Relaxed point defects in ZnAl4P2Se4 (C222)

Each is one defect in a periodic cell, named by the atoms that it adds and removes. Nearby atoms may have rearranged, and its site needn't be the most stable one. Unless it was free, the lattice is the bulk crystal's, which may come from another functional.

One Se vacancy (Al20P10Se19Zn5, charge +2), relaxed in r2SCAN:
54
Lattice="2.7334 -8.3785 5.4698 -2.7334 -8.3785 -5.4698 10.9336 0 -5.4698" pbc="T T T"
Al 8.227 -11.238 -8.172
Al 7.876 -5.241 -7.829
Se 4.188 -9.764 -6.917
Se 9.643 -9.745 -6.914
Se 6.722 -7.025 -6.877
P 6.846 -12.587 -6.823
P 9.607 -4.15 -6.791
Al 5.474 -11.208 -5.47
Zn 2.754 -8.404 -5.475
Al 8.186 -13.95 -5.439
Zn 8.235 -8.391 -5.418
Al 5.415 -5.556 -5.421
Al 8.165 -2.818 -5.404
P 4.097 -12.562 -4.101
P 9.568 -12.542 -4.109
Se 1.248 -9.721 -4.059
P 1.415 -4.183 -4.083
P 6.825 -4.218 -4.072
Se 6.941 -15.409 -4.013
Se 6.747 -9.743 -4.024
Se 4.163 -7.034 -4.013
Se 9.665 -7.013 -3.998
Se 9.469 -1.377 -3.947
Al 5.51 -13.926 -2.79
Al 2.728 -11.145 -2.789
Al 8.185 -11.157 -2.727
Al 2.749 -5.595 -2.713
Al 8.208 -5.58 -2.713
Al 5.469 -2.831 -2.723
Se 4.044 -15.406 -1.507
Se 1.22 -7.012 -1.503
Se 1.488 -1.408 -1.503
P 6.836 -12.561 -1.373
P 1.359 -12.536 -1.404
Se 4.165 -9.751 -1.445
Se 9.662 -9.758 -1.419
Se 6.763 -7.02 -1.441
Se 12.313 -6.962 -1.367
P 4.105 -4.208 -1.37
Al 3.105 -13.615 -0.359
Zn 13.386 -8.8 -0.287
Al 0.02 -11.161 0.005
Al 5.507 -11.153 -0.004
Zn 2.712 -8.355 -0.044
Zn 8.204 -8.372 0.002
Al 0.013 -5.592 0.028
Al 5.484 -5.567 -0.009
Al 2.744 -2.864 0.003
Se 1.294 -9.728 1.438
Se 4.188 -7.028 1.416
P 1.375 -4.209 1.38
Se 6.78 -9.744 1.459
Al 2.719 -11.195 2.673
Al 2.78 -5.586 2.694

One Se vacancy (Al20P10Se19Zn5, charge -2), loosely relaxed in r2SCAN:
54
Lattice="2.7334 -8.3785 5.4698 -2.7334 -8.3785 -5.4698 10.9336 0 -5.4698" pbc="T T T"
Zn 8.12 -7.967 -10.256
Al 8.659 -5.887 -8.891
Al 8.165 -11.226 -8.236
Se 9.589 -9.735 -6.962
P 9.556 -4.352 -7.027
Se 4.159 -9.747 -6.877
Se 6.8 -6.964 -6.931
Al 8.218 -3.011 -5.58
Al 8.231 -13.929 -5.485
Al 5.48 -11.217 -5.474
Zn 2.675 -8.328 -5.484
Zn 8.143 -8.332 -5.508
Al 5.484 -5.636 -5.497
Al 10.905 -5.541 -5.52
P 9.679 -12.647 -4.153
P 4.099 -12.563 -4.095
P 6.797 -4.233 -4.111
Se 9.395 -1.553 -4.081
Se 6.908 -15.345 -3.999
Se 6.83 -9.838 -4.032
Se 1.274 -9.73 -4.043
Se 4.149 -7.006 -4.008
Se 9.657 -7.008 -4.03
Al 8.292 -11.313 -2.773
Al 2.726 -11.172 -2.759
Al 8.198 -5.569 -2.761
Al 5.408 -13.939 -2.663
Al 2.736 -5.507 -2.749
Al 5.488 -2.811 -2.745
Se 9.662 -9.824 -1.454
Se 4.193 -9.741 -1.458
Se 1.281 -6.99 -1.497
P 6.859 -12.582 -1.373
P 1.365 -12.516 -1.428
Se 6.772 -7.002 -1.431
Se 12.276 -7.014 -1.396
P 4.105 -4.156 -1.362
P 9.557 -4.217 -1.378
Se 3.914 -15.258 -1.291
Se 1.295 -1.278 -1.233
Al -0.025 -11.193 -0.063
Al 5.523 -11.171 -0.01
Zn 2.718 -8.376 -0.024
Zn 8.27 -8.375 0.001
Al 5.463 -5.541 0.001
Al 2.681 -2.781 -0.014
Al 2.522 -13.769 0.294
P 4.174 -12.431 1.411
Se 1.3 -9.767 1.406
Se 6.798 -9.709 1.448
Se 4.165 -6.99 1.423
P 1.362 -4.21 1.356
Al 2.759 -11.152 2.823
Al 2.721 -5.551 2.752

One Se vacancy (Al20P10Se19Zn5, charge -1, atomic moments summing to 0.4 μB), loosely relaxed in r2SCAN:
54
Lattice="2.7334 -8.3785 5.4698 -2.7334 -8.3785 -5.4698 10.9336 0 -5.4698" pbc="T T T"
Zn 8.239 -7.973 -10.444
Al 8.467 -5.866 -8.671
Al 8.171 -11.211 -8.234
Se 6.829 -6.988 -6.976
P 9.56 -4.313 -7.002
Se 4.165 -9.753 -6.897
Se 9.62 -9.752 -6.949
Al 8.235 -2.934 -5.564
Al 8.193 -13.922 -5.473
Al 5.467 -11.212 -5.469
Al 10.917 -11.195 -5.498
Zn 2.698 -8.351 -5.484
Zn 8.181 -8.361 -5.507
Al 5.515 -5.591 -5.525
P 4.091 -12.568 -4.087
P 9.632 -12.626 -4.133
Se 4.187 -6.992 -4.052
P 6.833 -4.207 -4.121
Se 9.457 -1.46 -4.081
Se 6.886 -15.36 -4.001
Se 6.812 -9.806 -4.04
Se 1.288 -9.743 -4.027
Se 9.661 -7.009 -4.037
Al 8.258 -11.271 -2.758
Al 8.203 -5.569 -2.761
Al 2.75 -5.531 -2.759
Al 5.482 -2.818 -2.752
Al 5.408 -13.946 -2.676
Al 2.726 -11.194 -2.73
Se 9.651 -9.793 -1.452
Se 1.279 -6.995 -1.505
P 1.353 -12.553 -1.385
P 6.846 -12.581 -1.379
Se 4.186 -9.756 -1.446
Se 6.765 -6.995 -1.438
Se 12.278 -7.008 -1.366
P 4.099 -4.164 -1.373
P 9.552 -4.201 -1.383
Se 3.919 -15.302 -1.311
Se 1.341 -1.27 -1.256
Al -0.017 -5.547 -0.05
Al 5.493 -11.199 -0.001
Zn 2.716 -8.372 -0.026
Zn 8.23 -8.383 0.002
Al 5.458 -5.543 -0.002
Al 2.702 -2.79 -0.003
Al 2.557 -13.859 0.23
P 4.127 -12.485 1.416
Se 1.297 -9.748 1.422
Se 6.769 -9.735 1.448
Se 4.165 -6.996 1.426
P 1.359 -4.206 1.359
Al 2.721 -5.56 2.743
Al 2.753 -11.138 2.811

One P vacancy (Al20P9Se20Zn5, charge +3), relaxed in r2SCAN:
54
Lattice="2.7334 -8.3785 5.4698 -2.7334 -8.3785 -5.4698 10.9336 0 -5.4698" pbc="T T T"
Al 7.827 -5.92 -8.569
Al 8.191 -11.214 -8.163
Se 9.679 -9.772 -6.927
Se 4.169 -9.747 -6.924
P 6.802 -12.539 -6.839
Se 6.769 -7.023 -6.83
Al 8.145 -13.908 -5.496
Al 5.437 -11.186 -5.457
Zn 8.215 -8.508 -5.478
Zn 2.724 -8.368 -5.492
Al 5.41 -5.551 -5.466
Al 7.792 -2.442 -5.084
P 4.101 -12.572 -4.097
P 9.544 -12.521 -4.124
P 1.408 -4.238 -4.123
P 6.783 -4.22 -4.059
Se 9.57 -1.347 -4.05
Se 6.93 -15.381 -4.033
Se 6.749 -9.756 -4.007
Se 1.301 -9.744 -4.03
Se -1.267 -7.03 -4.014
Se 4.168 -7.013 -4.022
Se 9.568 -7.014 -4.038
Al 5.452 -13.953 -2.751
Al 2.757 -11.184 -2.754
Al 8.167 -11.201 -2.711
Al 2.771 -5.568 -2.711
Al 8.189 -5.543 -2.689
Al 5.424 -2.817 -2.681
Se 4.007 -15.387 -1.457
Se 9.668 -9.715 -1.474
Se 1.235 -7.036 -1.493
Se 6.732 -7.004 -1.458
Se 12.203 -6.954 -1.467
P 6.831 -12.596 -1.395
P 1.404 -12.549 -1.373
Se 4.202 -9.753 -1.445
Se 1.479 -1.355 -1.395
P 4.099 -4.215 -1.345
Zn 2.768 -8.37 -0.057
Al 2.734 -13.934 -0.04
Al 0.041 -11.216 -0.025
Al 5.514 -11.211 -0.04
Zn 8.173 -8.315 -0.003
Al 5.477 -5.566 0.02
Al 2.793 -2.839 0.014
Al 0.382 -5.926 0.372
Se 6.769 -9.764 1.424
Se 4.158 -7.014 1.441
P 1.395 -4.154 1.407
Se 1.272 -9.709 1.463
Al 3.122 -10.829 2.341
Al 2.786 -5.542 2.764
Zn 2.718 -8.319 5.384

One P vacancy (Al20P9Se20Zn5, charge -3), loosely relaxed in r2SCAN:
54
Lattice="2.7334 -8.3785 5.4698 -2.7334 -8.3785 -5.4698 10.9336 0 -5.4698" pbc="T T T"
Al 8.499 -5.264 -8.296
Al 8.227 -11.17 -8.227
Se 6.928 -6.785 -6.989
Se 4.169 -9.749 -6.913
Se 9.653 -9.734 -6.923
Al 8.48 -2.812 -5.701
Al 8.193 -13.927 -5.494
Al 5.482 -11.196 -5.496
Zn 2.768 -8.35 -5.45
Zn 8.246 -8.264 -5.53
Al 5.548 -5.472 -5.533
Al 10.935 -11.166 -5.434
P 6.903 -4.076 -4.196
Se 6.873 -15.374 -4.056
P 4.106 -12.552 -4.1
P 9.51 -12.551 -4.141
Se 1.323 -9.767 -4.054
Se 6.767 -9.709 -4.102
Se -1.287 -7.041 -4.113
Se 4.251 -6.944 -4.083
Se 9.699 -6.85 -4.148
P 1.244 -4.214 -3.933
Se 9.483 -1.323 -3.941
Al 8.193 -11.155 -2.761
Al 8.216 -5.49 -2.842
Al 5.485 -2.823 -2.783
Al 5.476 -13.926 -2.732
Al 2.729 -11.206 -2.709
Al 2.717 -5.587 -2.75
Al -0.641 -3.581 -2.019
Se 9.56 -9.684 -1.459
Se 6.758 -6.915 -1.486
Se 1.182 -1.667 -1.452
Se 4.048 -15.382 -1.447
P 6.807 -12.524 -1.372
Se 4.185 -9.803 -1.388
Se 1.405 -7.073 -1.395
Se 12.238 -7.016 -1.425
P 4.104 -4.177 -1.396
P 9.568 -4.179 -1.405
P 1.385 -12.577 -1.343
Al 0.062 -5.327 -0.241
Al 2.776 -13.932 0.049
Zn 8.125 -8.381 -0.033
Al 5.443 -5.532 -0.009
Al 2.687 -2.831 -0.016
Zn 0.038 -0.102 0.004
Al 5.358 -11.305 0.114
Zn 2.664 -8.52 0.117
Se 4.191 -7.005 1.446
P 1.422 -4.199 1.43
Se 1.28 -9.894 1.538
Se 6.714 -9.772 1.452
Al 2.757 -5.564 2.772

One P vacancy (Al20P9Se20Zn5, charge +1), relaxed in r2SCAN:
54
Lattice="2.7334 -8.3785 5.4698 -2.7334 -8.3785 -5.4698 10.9336 0 -5.4698" pbc="T T T"
Al 8.208 -11.207 -8.191
Al 8.249 -5.499 -8.183
Se 4.213 -9.744 -6.914
Se 9.652 -9.745 -6.93
Se 6.83 -6.931 -6.895
P 6.861 -12.574 -6.81
Zn 10.93 -16.711 -5.454
Al 5.474 -11.203 -5.459
Al 10.918 -11.206 -5.486
Zn 2.737 -8.383 -5.486
Zn 8.203 -8.415 -5.468
Al 5.444 -5.543 -5.463
Al 8.22 -2.868 -5.511
Al 8.226 -13.944 -5.43
P 4.099 -12.571 -4.099
P 9.585 -12.54 -4.056
Se 1.284 -9.752 -4.05
Se 9.648 -6.938 -4.102
P 1.322 -4.211 -4.077
P 6.872 -4.214 -4.118
Se 9.507 -1.438 -4.091
Se 6.933 -15.379 -3.99
Se 6.754 -9.745 -4.012
Se -1.27 -6.964 -3.992
Se 4.178 -7.01 -4.031
Al 2.717 -11.203 -2.75
Al 5.513 -2.796 -2.762
Al 5.451 -13.943 -2.726
Al 8.175 -11.195 -2.712
Al 2.748 -5.555 -2.749
Al 8.225 -5.555 -2.71
Se 9.677 -9.781 -1.453
Se 1.259 -6.969 -1.464
Se 4.003 -15.394 -1.444
P 1.335 -12.571 -1.4
Se 4.133 -9.751 -1.428
Se 6.791 -7.017 -1.444
Se 12.21 -7 -1.441
P 4.139 -4.186 -1.408
Se 1.366 -1.43 -1.437
P 6.797 -12.559 -1.348
Al 2.716 -13.93 -0.03
Al 5.426 -11.18 0.03
Zn 2.703 -8.385 0.029
Zn 8.234 -8.372 0.025
Al 5.481 -5.562 -0.015
Al 0.006 -5.51 -0.038
Al 2.765 -2.828 -0.031
P 1.36 -4.16 1.339
Se 6.772 -9.748 1.444
Se 4.165 -7.003 1.423
Se 1.247 -9.79 1.474
Al 2.711 -5.575 2.703
Al 2.667 -11.252 2.759

One P vacancy (Al20P9Se20Zn5, charge -1), relaxed in r2SCAN:
54
Lattice="2.7334 -8.3785 5.4698 -2.7334 -8.3785 -5.4698 10.9336 0 -5.4698" pbc="T T T"
Zn 8.215 -8.339 -10.818
Al 8.207 -11.229 -8.267
Al 8.03 -5.2 -7.891
Se 4.181 -9.76 -6.953
Se 6.66 -7.002 -6.968
Se 9.628 -9.776 -6.905
Al 8.1 -3.208 -5.919
Al 8.175 -13.944 -5.483
Al 5.465 -11.199 -5.499
Zn 2.755 -8.387 -5.479
Zn 8.194 -8.298 -5.543
Al 5.417 -5.587 -5.476
Al 10.936 -11.213 -5.406
Se 9.669 -6.683 -4.361
Se 9.463 -1.696 -4.347
P 6.782 -4.19 -4.161
P 4.1 -12.558 -4.095
P 9.469 -12.53 -4.119
Se 6.717 -9.692 -4.089
Se 6.877 -15.389 -4.037
Se 1.345 -9.725 -3.988
Se 4.209 -7.058 -4.022
P 1.424 -4.232 -4.032
Se -1.418 -6.767 -3.821
Al 8.118 -11.15 -2.788
Al 8.211 -5.503 -2.836
Al 5.465 -2.813 -2.784
Al 5.442 -13.943 -2.723
Al 2.741 -11.206 -2.698
Al 2.789 -5.627 -2.72
Al 0.157 -3.162 -2.31
Se 9.583 -9.745 -1.519
Se 6.805 -6.966 -1.485
Se 4 -15.355 -1.372
P 6.805 -12.56 -1.38
Se 4.159 -9.772 -1.374
Se 1.368 -7.027 -1.386
Se 12.239 -7.014 -1.422
P 4.127 -4.18 -1.381
P 9.564 -4.188 -1.403
Se 1.511 -1.327 -1.365
P 1.368 -12.571 -1.339
Al 0.154 -5.162 -0.363
Al 5.458 -11.227 0.04
Zn 8.195 -8.396 -0.024
Al 5.485 -5.554 -0.019
Al 2.804 -2.787 0.042
Al 2.704 -13.905 0.11
Zn 2.698 -8.481 0.162
Se 6.741 -9.734 1.44
P 1.46 -4.176 1.387
Se 4.217 -7.01 1.454
Se 1.4 -10.018 1.654
Al 2.763 -5.578 2.749

One P vacancy (Al20P9Se20Zn5, charge -2, atomic moments summing to 0.4 μB), relaxed in r2SCAN:
54
Lattice="2.7334 -8.3785 5.4698 -2.7334 -8.3785 -5.4698 10.9336 0 -5.4698" pbc="T T T"
Zn 8.242 -8.371 -10.761
Al 8.222 -11.219 -8.26
Al 8.037 -5.248 -7.915
Se 4.176 -9.766 -6.951
Se 6.637 -7.036 -6.976
Se 9.627 -9.759 -6.925
Al 8.363 -3.163 -6.12
Al 8.171 -13.949 -5.498
Al 5.47 -11.213 -5.515
Zn 2.767 -8.378 -5.464
Zn 8.188 -8.304 -5.546
Al 5.464 -5.552 -5.492
Al 10.912 -11.186 -5.423
Se 9.684 -6.777 -4.3
P 6.903 -4.134 -4.276
Se 9.482 -1.635 -4.243
Se 6.848 -15.396 -4.061
P 4.104 -12.57 -4.1
P 9.455 -12.546 -4.128
Se 6.7 -9.704 -4.1
Se 1.359 -9.736 -3.984
Se 4.194 -6.984 -4.029
P 1.302 -4.153 -3.912
Se -1.411 -6.79 -3.823
Al 8.214 -5.501 -2.881
Al 8.107 -11.158 -2.784
Al 5.527 -2.84 -2.843
Al 5.442 -13.948 -2.715
Al 2.748 -11.22 -2.693
Al 2.744 -5.574 -2.714
Al -0.094 -3.123 -2.091
Se 9.583 -9.746 -1.561
Se 6.795 -6.949 -1.508
P 6.781 -12.554 -1.357
Se 4.181 -9.79 -1.385
Se 1.384 -7.04 -1.403
Se 12.273 -7.027 -1.394
P 4.156 -4.168 -1.405
P 9.561 -4.205 -1.423
Se 3.996 -15.331 -1.335
P 1.373 -12.572 -1.324
Se 1.493 -1.355 -1.332
Al 0.141 -5.235 -0.309
Zn 8.181 -8.426 -0.073
Al 5.478 -5.557 -0.027
Al 2.808 -2.806 0.04
Al 5.402 -11.246 0.099
Zn 2.686 -8.489 0.118
Al 2.702 -13.871 0.158
Se 6.758 -9.751 1.44
Se 4.223 -7.023 1.44
P 1.477 -4.202 1.411
Se 1.333 -9.929 1.551
Al 2.786 -5.59 2.768

One Zn vacancy (Al20P10Se20Zn4, charge -1, atomic moments summing to 0.6 μB), relaxed in r2SCAN:
54
Lattice="2.7334 -8.3785 5.4698 -2.7334 -8.3785 -5.4698 10.9336 0 -5.4698" pbc="T T T"
Al 8.189 -11.203 -8.257
Al 8.218 -5.578 -8.255
Se 4.19 -9.76 -6.938
Se 9.638 -9.765 -6.927
Se 6.758 -7.004 -6.923
P 9.548 -4.226 -6.855
Al 8.245 -13.921 -5.494
Al 5.482 -11.209 -5.487
Zn 2.723 -8.368 -5.507
Zn 8.21 -8.38 -5.487
Al 5.479 -5.556 -5.483
Al 10.931 -5.557 -5.473
Al 8.239 -2.836 -5.446
Se -1.41 -6.985 -4.162
Se 9.638 -1.404 -4.184
P 4.1 -12.557 -4.108
P 9.556 -12.534 -4.079
Se 1.296 -9.759 -4.072
P 1.355 -4.191 -4.089
P 6.837 -4.201 -4.096
Se 6.921 -15.346 -4.025
Se 6.755 -9.749 -4.038
Se 4.172 -6.998 -4.047
Se 9.659 -7.015 -4.013
Al 2.729 -11.18 -2.755
Al 5.467 -13.924 -2.736
Al 8.202 -11.175 -2.721
Al 2.725 -5.565 -2.745
Al 8.21 -5.565 -2.73
Al 5.466 -2.837 -2.737
Se 1.273 -7.013 -1.461
Se 4.012 -15.347 -1.447
P 6.833 -12.556 -1.366
P 1.376 -12.539 -1.394
Se 4.177 -9.751 -1.439
Se 9.639 -9.756 -1.402
Se 6.764 -6.999 -1.424
P 4.098 -4.203 -1.378
P 9.579 -4.188 -1.386
Se 12.341 -6.983 -1.306
Se 1.305 -1.409 -1.298
Al 2.685 -13.925 0.022
Al 0 -11.2 -0.004
Al 5.451 -11.21 0.011
Zn 2.722 -8.38 0.009
Zn 8.211 -8.368 0.036
Al 5.453 -5.56 0.01
Al 2.697 -2.84 -0.027
Se 1.296 -9.766 1.449
Se 4.173 -7.009 1.449
P 1.386 -4.23 1.378
Se 6.743 -9.762 1.463
Al 2.746 -11.203 2.778
Al 2.714 -5.582 2.779

One Al vacancy (Al19P10Se20Zn5, charge -3), relaxed in r2SCAN:
54
Lattice="2.7334 -8.3785 5.4698 -2.7334 -8.3785 -5.4698 10.9336 0 -5.4698" pbc="T T T"
Al 8.118 -5.487 -8.283
Al 8.228 -11.125 -8.185
Se 9.62 -9.746 -6.992
Se 4.181 -9.785 -6.91
Se 6.744 -6.964 -6.897
P 9.576 -4.21 -6.876
Zn 8.216 -8.483 -5.607
Al 5.506 -11.238 -5.482
Zn 2.731 -8.409 -5.462
Al 5.452 -5.541 -5.491
Al 8.2 -2.851 -5.529
Al 8.279 -13.856 -5.41
P 9.637 -12.474 -4.183
Se 6.884 -15.374 -4.062
P 4.123 -12.56 -4.1
Se 9.598 -7.008 -4.078
P 1.344 -4.202 -4.078
P 6.831 -4.193 -4.106
Se 9.456 -1.408 -4.098
Se 1.343 -9.802 -4.014
Se 6.762 -9.785 -4.048
Se -1.304 -6.958 -4.045
Se 4.169 -6.986 -4.032
Al 8.231 -11.297 -2.822
Al 5.468 -13.949 -2.737
Al 2.704 -11.299 -2.654
Al 2.71 -5.557 -2.725
Al 8.223 -5.558 -2.75
Al 5.468 -2.837 -2.737
Se 9.594 -9.797 -1.462
Se 4.054 -15.377 -1.411
P 6.812 -12.558 -1.374
Se 4.173 -9.781 -1.43
Se 1.336 -7.01 -1.397
Se 6.766 -6.988 -1.441
Se 12.235 -6.957 -1.432
P 4.104 -4.193 -1.367
P 9.59 -4.201 -1.397
Se 1.479 -1.407 -1.38
P 1.299 -12.478 -1.293
Al 2.656 -13.859 -0.066
Zn -0.002 -16.739 -0.005
Al 5.428 -11.236 0.006
Zn 8.206 -8.407 -0.01
Al 0.001 -5.552 -0.003
Al 5.481 -5.543 0.016
Zn 2.717 -8.484 0.132
Al 2.733 -2.851 0.052
Se 6.756 -9.786 1.435
Se 4.193 -6.966 1.423
P 1.358 -4.21 1.401
Se 1.314 -9.751 1.514
Al 2.707 -11.127 2.709
Al 2.816 -5.49 2.805

One Al vacancy (Al19P10Se20Zn5, charge -2, atomic moments summing to 0.5 μB), loosely relaxed in r2SCAN:
54
Lattice="2.7334 -8.3785 5.4698 -2.7334 -8.3785 -5.4698 10.9336 0 -5.4698" pbc="T T T"
Al 8.138 -5.517 -8.264
Al 8.193 -11.112 -8.172
Se 9.623 -9.788 -6.951
Se 4.17 -9.777 -6.9
Se 6.746 -6.979 -6.901
P 9.579 -4.207 -6.877
Zn 8.225 -8.46 -5.6
Zn 10.931 -16.743 -5.467
Al 5.484 -11.225 -5.465
Zn 2.726 -8.396 -5.455
Al 10.928 -5.551 -5.468
Al 5.461 -5.537 -5.501
Al 8.201 -2.847 -5.526
Al 8.23 -13.888 -5.435
P 9.635 -12.544 -4.203
Se 6.869 -15.379 -4.054
P 4.093 -12.542 -4.064
Se 9.601 -7.009 -4.071
P 1.396 -4.203 -4.066
P 6.829 -4.191 -4.113
Se 9.444 -1.391 -4.091
Se 1.303 -9.769 -4.006
Se 6.762 -9.775 -4.044
Se -1.296 -6.993 -4.017
Se 4.181 -6.989 -4.043
Al 8.259 -11.266 -2.858
Al 5.471 -13.93 -2.732
Al 2.744 -5.569 -2.711
Al 8.202 -5.562 -2.749
Al 5.471 -2.834 -2.736
Al 2.713 -11.198 -2.648
Se 9.627 -9.789 -1.489
Se 4.045 -15.36 -1.41
P 6.844 -12.541 -1.401
Se 4.199 -9.737 -1.417
Se 1.331 -7.005 -1.397
Se 6.748 -6.985 -1.424
Se 12.216 -6.991 -1.442
P 4.105 -4.182 -1.354
P 9.557 -4.203 -1.39
Se 1.467 -1.388 -1.406
P 1.362 -12.531 -1.291
Al 2.711 -13.9 0.024
Al 5.461 -11.225 -0.007
Zn 8.216 -8.403 -0.03
Al 5.472 -5.53 0.032
Al 2.72 -2.837 0.044
Zn 2.719 -8.427 0.128
Se 1.332 -9.951 1.29
Se 6.771 -9.777 1.426
P 1.329 -4.177 1.401
Se 4.17 -6.936 1.474
Al 2.735 -11.159 2.709
Al 2.726 -5.482 2.807

One interstitial Se atom (Al20P10Se21Zn5, charge -2), loosely relaxed in r2SCAN:
56
Lattice="2.7334 -8.3785 5.4698 -2.7334 -8.3785 -5.4698 10.9336 0 -5.4698" pbc="T T T"
Zn 8.177 -8.265 -10.827
Al 8.19 -11.226 -8.216
Al 8.212 -5.441 -8.162
Se 6.713 -6.916 -6.959
Se 9.579 -9.729 -6.907
Se 4.133 -9.623 -6.863
P 6.77 -12.488 -6.787
P 9.65 -4.358 -6.641
Al 10.692 -11.47 -5.677
Zn 8.101 -8.316 -5.502
Al 5.485 -5.461 -5.491
Al 8.276 -2.834 -5.462
Al 5.439 -11.074 -5.435
Zn 2.664 -8.202 -5.437
Al 8.032 -13.837 -5.276
P 4.122 -12.425 -4.051
Se 4.34 -6.997 -4.063
P 6.773 -4.044 -4.089
P 9.445 -12.51 -4
Se 1.243 -9.694 -4.048
Se 6.744 -9.666 -3.997
Se 9.329 -6.921 -3.956
Se -1.293 -6.817 -4.008
P 1.595 -4.155 -4.003
Se 9.485 -1.363 -3.978
Se 6.766 -15.315 -3.9
Al 2.978 -5.503 -2.784
Al 2.559 -11.234 -2.73
Al 8.184 -11.08 -2.679
Al 8.08 -5.405 -2.705
Al 5.445 -2.666 -2.729
Al 5.368 -13.833 -2.626
Al 0.126 -3.046 -2.491
Se 1.427 -6.913 -1.757
P 1.115 -12.786 -1.656
Se 4.138 -9.812 -1.512
Se 9.73 -9.709 -1.435
Se 6.762 -6.909 -1.426
Se 1.382 -1.309 -1.381
Se 3.923 -15.133 -1.259
P 6.823 -12.462 -1.337
P 4.176 -4.076 -1.342
Se 12.08 -6.873 -1.11
Zn 2.965 -8.107 -0.247
Al 5.466 -11.101 0.044
Zn 8.244 -8.302 -0.023
Al 5.59 -5.401 0.013
Al 2.696 -2.8 0.019
Al 2.54 -13.439 0.144
Al 0.214 -5.952 0.183
Se 1.713 -11.018 0.97
Se 4.481 -6.96 1.317
P 1.344 -4.211 1.348
Se 6.762 -9.612 1.434
Se 1.316 -7.906 1.432
Al 2.537 -5.972 2.46

One interstitial Se atom (Al20P10Se21Zn5, charge -1, atomic moments summing to 0.6 μB), loosely relaxed in r2SCAN:
56
Lattice="2.7334 -8.3785 5.4698 -2.7334 -8.3785 -5.4698 10.9336 0 -5.4698" pbc="T T T"
Zn 8.256 -8.433 -10.8
Al 8.213 -11.21 -8.21
Al 8.196 -5.519 -8.147
Se 6.652 -6.983 -7.002
Se 9.609 -9.78 -6.892
Se 4.149 -9.708 -6.926
P 9.631 -4.308 -6.708
Al 10.824 -11.427 -5.581
Zn 8.04 -8.408 -5.574
Al 5.453 -11.149 -5.493
Zn 2.745 -8.321 -5.456
Al 5.452 -5.506 -5.51
Al 8.238 -2.823 -5.506
Al 7.998 -13.836 -5.276
P 4.102 -12.466 -4.106
Se 1.281 -9.693 -4.051
Se 9.273 -6.953 -4.111
P 1.409 -4.221 -4.078
P 6.771 -4.085 -4.143
Se 6.752 -15.367 -3.961
P 9.482 -12.534 -3.999
Se 6.714 -9.731 -4.028
Se 4.237 -6.981 -4.047
Se 9.47 -1.39 -3.992
Se -1.24 -6.959 -3.932
Al 8.087 -5.458 -2.775
Al 5.426 -2.73 -2.786
Al 5.382 -13.865 -2.703
Al 2.689 -11.161 -2.734
Al 8.202 -11.091 -2.687
Al 2.786 -5.561 -2.742
P 1.344 -12.66 -1.496
Se 4.168 -9.748 -1.455
Se 1.364 -7.015 -1.474
Se 6.733 -6.935 -1.513
Se 1.364 -1.312 -1.507
Se 4.006 -15.34 -1.395
P 6.803 -12.502 -1.375
Se 9.704 -9.664 -1.448
P 9.521 -4.172 -1.385
P 4.103 -4.105 -1.411
Se 12.42 -6.642 -0.885
Zn 8.16 -8.32 -0.063
Al 5.556 -5.429 -0.084
Al 2.715 -2.714 -0.069
Al 2.703 -13.89 0.019
Al 5.426 -11.179 0.012
Zn 2.823 -8.316 0.063
Al 0.162 -5.762 0.253
Se 1.4 -10.245 1.213
Se 4.511 -6.958 1.309
P 1.424 -4.06 1.328
Se 6.72 -9.688 1.397
Se 1.329 -7.38 1.984
Al 2.828 -5.628 2.474
Al 2.724 -11.355 2.805

One interstitial P atom (Al20P11Se20Zn5, charge +1), relaxed in r2SCAN:
56
Lattice="2.7334 -8.3785 5.4698 -2.7334 -8.3785 -5.4698 10.9336 0 -5.4698" pbc="T T T"
Al 8.099 -10.08 -8.268
Al 8.214 -5.54 -8.188
Se 4.184 -9.805 -6.923
Se 6.765 -6.988 -6.899
Se 9.768 -9.525 -6.79
P 9.598 -4.221 -6.797
Al 5.484 -11.252 -5.512
Zn 2.736 -8.408 -5.473
Al 5.451 -5.548 -5.464
Al 8.262 -14.061 -5.424
Zn 8.141 -8.32 -5.366
Al 8.283 -2.861 -5.352
Se 9.198 -0.841 -4.201
P 4.102 -12.608 -4.14
P 9.568 -12.601 -4.113
Se 6.75 -9.824 -4.056
P 1.382 -4.218 -4.083
P 6.837 -4.23 -4.057
Se 6.814 -15.379 -4.042
Se 1.267 -9.801 -4.039
Se 9.662 -7.091 -3.975
Se -1.289 -6.987 -4.035
Se 4.19 -7.031 -4.048
P 10.413 -3.83 -3.316
Al 2.744 -11.231 -2.775
Al 5.434 -13.94 -2.727
Al 8.206 -11.236 -2.729
Al 8.122 -5.713 -2.726
Al 2.746 -5.608 -2.747
Al 5.444 -2.876 -2.712
Se 4.179 -9.815 -1.459
Se 1.322 -7.115 -1.534
Se 6.677 -7.134 -1.454
Se 12.21 -7.044 -1.529
Se 4.016 -15.406 -1.435
P 1.382 -12.595 -1.392
P 6.824 -12.59 -1.38
Se 9.656 -9.853 -1.406
P 9.563 -4.435 -1.351
Se 1.437 -1.435 -1.402
P 4.082 -4.257 -1.343
Al 0 -5.74 -0.08
Al 2.767 -13.936 -0.002
Al 0.019 -11.257 -0.003
Al 5.47 -11.235 0.004
Zn 8.178 -8.465 -0.025
Zn 2.747 -8.433 -0.026
Al 5.469 -5.634 -0.006
Al 2.718 -2.882 0.018
P 1.424 -4.473 1.319
Se 1.305 -9.806 1.432
Se 4.216 -7.097 1.441
Se 6.754 -9.808 1.462
Al 2.736 -11.246 2.741
Al 2.824 -5.677 2.766
Zn 2.79 -8.275 5.353
